Relaxed structures: P4mm PbTiO3(210) on I4/mmm Ba2ZnN2(001)

1 cell of PbTiO3(210) on 2 of Ba2ZnN2(001), with [001] along [010]; the film is strained by +0.3% and −4.8% in the plane and +1.9% along its normal. The learned potential PET-MAD placed the film on the substrate, for up to three pairs of terminations. DFT then relaxed up to 6 Å on each side of the interface, with the rest of the substrate held and the rest of the film rigid, and the same atoms of each slab alone.

The interface (16 Ba, 16 N, 33 O, 11 Pb, 11 Ti and 8 Zn atoms), relaxed in r2SCAN+rVV10:
95
Lattice="4.1458 0 0 0 8.2916 0 0 0 57.6" pbc="T T F"
Ba 0.011 4.144 6.756
Ba 0.011 8.29 6.756
N 2.083 2.071 7.143
N 2.083 6.216 7.143
Zn 2.076 2.073 8.948
Zn 2.076 6.219 8.948
N 2.069 2.079 10.765
N 2.069 6.224 10.765
Ba 4.143 4.145 10.906
Ba 4.143 8.291 10.906
Ba 2.073 2.073 13.34
Ba 2.073 6.219 13.34
N 0 0 13.522
N 0 4.146 13.522
Zn 0 0 15.346
Zn 0 4.146 15.346
N 0 0 17.17
N 0 4.146 17.17
Ba 2.073 2.073 17.352
Ba 2.073 6.219 17.352
Ba 0 0 19.797
Ba 0 4.146 19.797
N 2.073 2.073 19.979
N 2.073 6.219 19.979
Zn 2.073 2.073 21.803
Zn 2.073 6.219 21.803
N 2.073 2.073 23.627
N 2.073 6.219 23.627
Ba 0 0 23.809
Ba 0 4.146 23.809
Ba 2.099 2.048 26.26
N 3.927 4.035 26.264
Ba 2.099 6.241 26.349
N 4.098 8.257 26.704
Zn 0.322 4.109 27.964
Zn 4.049 0.287 28.476
N 1.239 4.627 29.414
Ba 3.205 5.883 30.222
N 3.827 0.489 30.304
Ba 1.564 2.551 31.024
Ti 3.653 0.138 32.1
O 3.729 4.308 32.241
O 1.784 8.118 32.2
O 3.868 1.726 32.932
Pb 1.458 5.901 33.297
Ti 3.565 3.412 33.822
O 1.752 3.285 33.906
O 3.853 7.352 33.871
Pb 1.404 0.928 34.794
O 3.926 4.936 34.898
O 1.776 6.606 35.637
O 3.872 2.419 35.698
Ti 3.579 6.632 35.705
Pb 1.364 4.085 36.588
O 3.927 8.25 36.582
O 1.781 1.627 37.458
Ti 3.572 1.626 37.46
O 3.871 5.772 37.46
O 3.922 3.287 38.346
Pb 1.381 7.429 38.346
O 3.871 0.797 39.234
O 1.781 4.944 39.233
Ti 3.572 4.943 39.234
Pb 1.381 2.454 40.12
O 3.922 6.603 40.12
O 3.871 4.114 41.008
O 1.781 8.261 41.007
Ti 3.572 8.259 41.008
O 3.922 1.628 41.895
Pb 1.381 5.771 41.895
O 1.781 3.286 42.782
Ti 3.572 3.284 42.783
O 3.871 7.431 42.783
Pb 1.381 0.796 43.669
O 3.922 4.945 43.669
O 3.871 2.455 44.557
O 1.781 6.602 44.556
Ti 3.572 6.601 44.557
Pb 1.381 4.113 45.444
O 3.922 8.262 45.444
O 1.783 1.606 46.276
Ti 3.548 1.651 46.318
O 3.876 5.817 46.367
O 3.9 3.301 47.121
Pb 1.425 7.392 47.059
O 3.867 0.756 48.052
Ti 3.608 4.761 48.221
O 1.758 4.97 48.274
O 3.827 6.391 49.415
Pb 1.316 2.307 49.693
Ti 3.544 8.255 49.665
O 3.831 3.89 49.798
O 1.715 7.972 49.767
Pb 1.583 5.726 50.483
O 3.879 1.181 50.886

The strained slab of P4mm PbTiO3(210) alone (33 O, 11 Pb and 11 Ti atoms), relaxed in r2SCAN+rVV10:
55
Lattice="4.1458 0 0 0 8.2916 0 0 0 33.6" pbc="T T F"
O 1.906 8.133 7.289
Ti 3.631 0.064 7.736
O 3.707 4.451 7.741
O 3.85 1.669 8.383
Pb 1.502 5.607 8.375
Ti 3.57 3.408 9.178
O 3.832 7.407 9.234
O 1.75 3.38 9.378
Pb 1.409 0.951 10.327
O 3.93 4.951 10.311
O 3.877 2.431 11.117
O 1.792 6.63 11.059
Ti 3.568 6.582 11.132
Pb 1.377 4.114 11.952
O 3.943 8.265 11.967
O 1.782 1.632 12.873
Ti 3.573 1.631 12.874
O 3.872 5.777 12.874
O 3.923 3.292 13.761
Pb 1.382 7.434 13.761
O 3.872 0.802 14.648
O 1.782 4.949 14.647
Ti 3.573 4.948 14.649
Pb 1.382 2.459 15.535
O 3.923 6.608 15.535
O 3.872 4.119 16.423
O 1.782 8.265 16.422
Ti 3.573 8.264 16.423
O 3.923 1.633 17.309
Pb 1.382 5.776 17.309
O 1.782 3.291 18.196
Ti 3.573 3.289 18.198
O 3.872 7.435 18.197
Pb 1.382 0.801 19.084
O 3.923 4.95 19.084
O 3.872 2.46 19.972
O 1.782 6.607 19.971
Ti 3.573 6.606 19.972
Pb 1.382 4.117 20.858
O 3.923 8.267 20.858
O 1.784 1.611 21.691
Ti 3.549 1.655 21.732
O 3.877 5.822 21.782
O 3.901 3.306 22.535
Pb 1.426 7.397 22.473
O 3.868 0.761 23.466
Ti 3.608 4.765 23.636
O 1.759 4.975 23.688
O 3.828 6.396 24.829
Pb 1.316 2.312 25.108
Ti 3.545 8.259 25.079
O 3.832 3.895 25.212
O 1.716 7.977 25.181
Pb 1.583 5.731 25.897
O 3.88 1.186 26.301

The interface (16 Ba, 16 N, 33 O, 11 Pb, 11 Ti and 8 Zn atoms), relaxed in r2SCAN+rVV10:
95
Lattice="4.1458 0 0 0 8.2916 0 0 0 57.6" pbc="T T F"
Ba 0.011 4.144 6.691
Ba 0.011 8.29 6.691
N 2.083 2.071 7.079
N 2.083 6.216 7.079
Zn 2.076 2.073 8.884
Zn 2.076 6.219 8.884
N 2.069 2.079 10.701
N 2.069 6.224 10.701
Ba 4.143 4.145 10.842
Ba 4.143 8.291 10.842
Ba 2.073 2.073 13.276
Ba 2.073 6.219 13.276
N 0 0 13.458
N 0 4.146 13.458
Zn 0 0 15.282
Zn 0 4.146 15.282
N 0 0 17.106
N 0 4.146 17.106
Ba 2.073 2.073 17.288
Ba 2.073 6.219 17.288
Ba 0 0 19.733
Ba 0 4.146 19.733
N 2.073 2.073 19.915
N 2.073 6.219 19.915
Zn 2.073 2.073 21.739
Zn 2.073 6.219 21.739
N 2.073 2.073 23.563
N 2.073 6.219 23.563
Ba 0 0 23.745
Ba 0 4.146 23.745
N 3.86 4.355 26.186
Ba 2.034 6.261 26.171
Ba 2.128 1.994 26.378
N 4.08 0.059 26.699
Zn 0.277 4.017 27.833
Zn 4.08 8.136 28.5
N 1.325 3.367 29.156
Ba 1.821 5.769 30.149
N 3.934 7.821 30.348
Ba 3.383 2.525 30.436
O 3.878 4.873 31.729
Pb 1.27 0.265 31.904
O 1.777 6.341 32.792
Ti 3.577 6.066 33.032
O 3.804 2.137 33.072
O 3.954 7.836 33.697
Pb 1.32 3.52 33.81
Ti 3.553 1.163 34.631
O 3.829 5.241 34.656
O 1.761 1.178 34.77
O 3.955 2.781 35.64
Pb 1.366 6.998 35.618
O 1.776 4.431 36.449
O 3.863 0.249 36.472
Ti 3.548 4.401 36.516
Pb 1.37 1.909 37.34
O 3.922 6.073 37.346
O 3.854 3.581 38.245
O 1.764 7.727 38.244
Ti 3.555 7.726 38.245
O 3.905 1.095 39.131
Pb 1.364 5.237 39.131
O 1.764 2.752 40.018
Ti 3.555 2.751 40.019
O 3.854 6.897 40.019
Pb 1.364 0.263 40.906
O 3.905 4.412 40.906
O 3.854 1.922 41.794
O 1.764 6.069 41.792
Ti 3.555 6.068 41.794
Pb 1.364 3.579 42.68
O 3.905 7.728 42.68
O 1.764 1.094 43.567
Ti 3.555 1.093 43.568
O 3.854 5.239 43.568
O 3.905 2.753 44.454
Pb 1.364 6.896 44.454
O 3.854 0.264 45.342
O 1.764 4.411 45.341
Ti 3.555 4.409 45.343
O 3.935 6.068 46.244
Pb 1.355 1.923 46.273
O 3.861 3.607 47.103
O 1.779 7.698 47.144
Ti 3.55 7.752 47.087
O 3.914 1.09 47.902
Pb 1.386 5.086 47.885
O 1.73 2.652 48.84
Ti 3.545 2.632 49.042
O 3.814 6.923 48.974
O 3.822 4.362 49.837
Pb 1.481 0.44 49.868
O 3.688 1.588 50.483
Ti 3.61 5.974 50.472
O 1.88 6.178 50.918

The strained slab of P4mm PbTiO3(210) alone (33 O, 11 Pb and 11 Ti atoms), relaxed in r2SCAN+rVV10:
55
Lattice="4.1458 0 0 0 8.2916 0 0 0 32" pbc="T T F"
O 3.832 4.858 6.497
Pb 1.535 0.302 6.88
O 3.768 2.137 7.586
O 1.655 6.357 7.633
Pb 1.236 3.726 7.737
Ti 3.485 6.065 7.719
O 3.761 7.933 7.936
O 1.696 1.032 9.095
Ti 3.549 1.244 9.154
O 3.825 5.279 9.336
O 3.84 2.718 10.243
Pb 1.401 6.93 10.313
O 3.815 0.179 10.984
O 1.74 4.41 11.095
Ti 3.508 4.372 11.073
Pb 1.307 1.92 11.902
O 3.887 6.032 11.974
O 3.835 3.55 12.819
O 1.745 7.697 12.818
Ti 3.536 7.696 12.819
O 3.886 1.065 13.706
Pb 1.345 5.207 13.706
O 1.745 2.722 14.593
Ti 3.536 2.721 14.594
O 3.835 6.867 14.594
Pb 1.345 0.232 15.48
O 3.886 4.381 15.48
O 3.835 1.892 16.368
O 1.745 6.039 16.367
Ti 3.536 6.037 16.368
Pb 1.345 3.549 17.255
O 3.886 7.698 17.255
O 1.745 1.064 18.141
Ti 3.536 1.062 18.143
O 3.835 5.208 18.142
O 3.886 2.723 19.029
Pb 1.345 6.865 19.029
O 3.835 0.234 19.917
O 1.745 4.38 19.916
Ti 3.536 4.379 19.917
Pb 1.336 1.893 20.848
O 3.916 6.037 20.819
O 3.842 3.577 21.677
O 1.76 7.667 21.718
Ti 3.531 7.722 21.662
O 3.895 1.06 22.477
Pb 1.367 5.056 22.46
O 1.71 2.622 23.415
O 3.795 6.893 23.548
Ti 3.526 2.601 23.616
Pb 1.462 0.41 24.443
O 3.803 4.332 24.412
Ti 3.591 5.943 25.046
O 3.669 1.557 25.057
O 1.861 6.148 25.492
